Relaxed crystal structures

Li4RhGe (Immm), relaxed in r2SCAN:
{"group": "Immm", "cell": {"a": 4.37, "b": 4.912, "c": 7.638}, "sites": [["Li", "8l", 0, 0.2534, 0.3337], ["Rh", "2a", 0, 0, 0], ["Ge", "2d", 0.5, 0, 0.5]]}

Li4IrGe (Immm), relaxed in r2SCAN:
{"group": "Immm", "cell": {"a": 4.376, "b": 4.851, "c": 7.677}, "sites": [["Li", "8l", 0, 0.2561, 0.3336], ["Ir", "2a", 0, 0, 0], ["Ge", "2d", 0.5, 0, 0.5]]}

Na4IrGe (I422), relaxed in r2SCAN:
{"group": "I422", "cell": {"a": 7.656, "c": 4.783}, "sites": [["Na", "8j", 0.1691, 0.6691, 0.25], ["Ir", "2a", 0, 0, 0], ["Ge", "2b", 0, 0, 0.5]]}

Na4AlGe (P4/nmm), relaxed in r2SCAN:
{"group": "P4/nmm", "origin": 2, "cell": {"a": 4.171, "c": 20.352}, "sites": [["Al", "2a", 0.75, 0.25, 0], ["Ge", "2c", 0.25, 0.25, 0.0766], ["Na", "2c", 0.25, 0.25, 0.872], ["Na", "2c", 0.25, 0.25, 0.2342], ["Na", "2c", 0.25, 0.25, 0.6584], ["Na", "2c", 0.25, 0.25, 0.4488]]}

Na4MgGe (P4/nmm), relaxed in r2SCAN:
{"group": "P4/nmm", "origin": 2, "cell": {"a": 4.331, "c": 20.095}, "sites": [["Mg", "2a", 0.75, 0.25, 0], ["Ge", "2c", 0.25, 0.25, 0.087], ["Na", "2c", 0.25, 0.25, 0.8708], ["Na", "2c", 0.25, 0.25, 0.235], ["Na", "2c", 0.25, 0.25, 0.6536], ["Na", "2c", 0.25, 0.25, 0.4467]]}

Na4GaGe (P4/nmm), relaxed in r2SCAN:
{"group": "P4/nmm", "origin": 2, "cell": {"a": 4.263, "c": 19.674}, "sites": [["Ga", "2a", 0.75, 0.25, 0], ["Ge", "2c", 0.25, 0.25, 0.0799], ["Na", "2c", 0.25, 0.25, 0.8748], ["Na", "2c", 0.25, 0.25, 0.2382], ["Na", "2c", 0.25, 0.25, 0.6547], ["Na", "2c", 0.25, 0.25, 0.4478]]}

NaGaGe (P4/nmm), no spin, relaxed in r2SCAN:
{"group": "P4/nmm", "origin": 2, "cell": {"a": 4.206, "c": 7.304}, "sites": [["Ga", "2a", 0.75, 0.25, 0], ["Ge", "2c", 0.25, 0.25, 0.2178], ["Na", "2c", 0.25, 0.25, 0.6463]]}

Na4IrGe (P4/nmm), relaxed in r2SCAN:
{"group": "P4/nmm", "origin": 2, "cell": {"a": 4.129, "c": 20.228}, "sites": [["Ir", "2a", 0.75, 0.25, 0], ["Ge", "2c", 0.25, 0.25, 0.0669], ["Na", "2c", 0.25, 0.25, 0.8842], ["Na", "2c", 0.25, 0.25, 0.2266], ["Na", "2c", 0.25, 0.25, 0.6623], ["Na", "2c", 0.25, 0.25, 0.4474]]}

K4AlGe (P4/nmm), relaxed in r2SCAN:
{"group": "P4/nmm", "origin": 2, "cell": {"a": 4.297, "c": 33.075}, "sites": [["Al", "2a", 0.75, 0.25, 0], ["Ge", "2c", 0.25, 0.25, 0.046], ["K", "2c", 0.25, 0.25, 0.9095], ["K", "2c", 0.25, 0.25, 0.2105], ["K", "2c", 0.25, 0.25, 0.6747], ["K", "2c", 0.25, 0.25, 0.4422]]}

Li4RuGe (Immm), relaxed in r2SCAN:
{"group": "Immm", "cell": {"a": 4.382, "b": 4.911, "c": 7.67}, "sites": [["Li", "8l", 0, 0.2554, 0.333], ["Ru", "2a", 0, 0, 0], ["Ge", "2d", 0.5, 0, 0.5]]}

Na4AlGe (P4/nmm), relaxed in PBEsol:
{"group": "P4/nmm", "origin": 2, "cell": {"a": 4.167, "c": 19.889}, "sites": [["Al", "2a", 0.75, 0.25, 0], ["Ge", "2c", 0.25, 0.25, 0.0793], ["Na", "2c", 0.25, 0.25, 0.8689], ["Na", "2c", 0.25, 0.25, 0.2372], ["Na", "2c", 0.25, 0.25, 0.6583], ["Na", "2c", 0.25, 0.25, 0.4485]]}

Na4AlGe (P4/nmm), relaxed in PBEsol:
{"group": "P4/nmm", "origin": 2, "cell": {"a": 4.157, "c": 39.78}, "sites": [["Al", "4f", 0.75, 0.25, 0.0921], ["Ge", "2c", 0.25, 0.25, 0.132], ["Ge", "2c", 0.25, 0.25, 0.9474], ["Na", "2c", 0.25, 0.25, 0.0257], ["Na", "2c", 0.25, 0.25, 0.8419], ["Na", "2c", 0.25, 0.25, 0.2117], ["Na", "2c", 0.25, 0.25, 0.7356], ["Na", "2c", 0.25, 0.25, 0.3171], ["Na", "2c", 0.25, 0.25, 0.6312], ["Na", "2c", 0.25, 0.25, 0.4217], ["Na", "2c", 0.25, 0.25, 0.5259]]}

Na4AlGe (P-3m1), relaxed in r2SCAN:
{"group": "P-3m1", "cell": {"a": 4.087, "c": 28.196}, "sites": [["Al", "2d", "1/3", "2/3", 0.0317], ["Ge", "2d", "1/3", "2/3", 0.938], ["Na", "2c", 0, 0, 0.1247], ["Na", "2d", "1/3", "2/3", 0.7618], ["Na", "2c", 0, 0, 0.3418], ["Na", "2d", "1/3", "2/3", 0.4462]]}

Na4AlGe (Amm2), relaxed in r2SCAN:
{"group": "Amm2", "cell": {"a": 4.34, "b": 7.684, "c": 10.227}, "sites": [["Ge", "2a", 0, 0, 0.055], ["Al", "2b", 0.5, 0, 0.9129], ["Na", "4e", 0.5, 0.2761, 0.126], ["Na", "4d", 0, 0.2875, 0.8464]]}
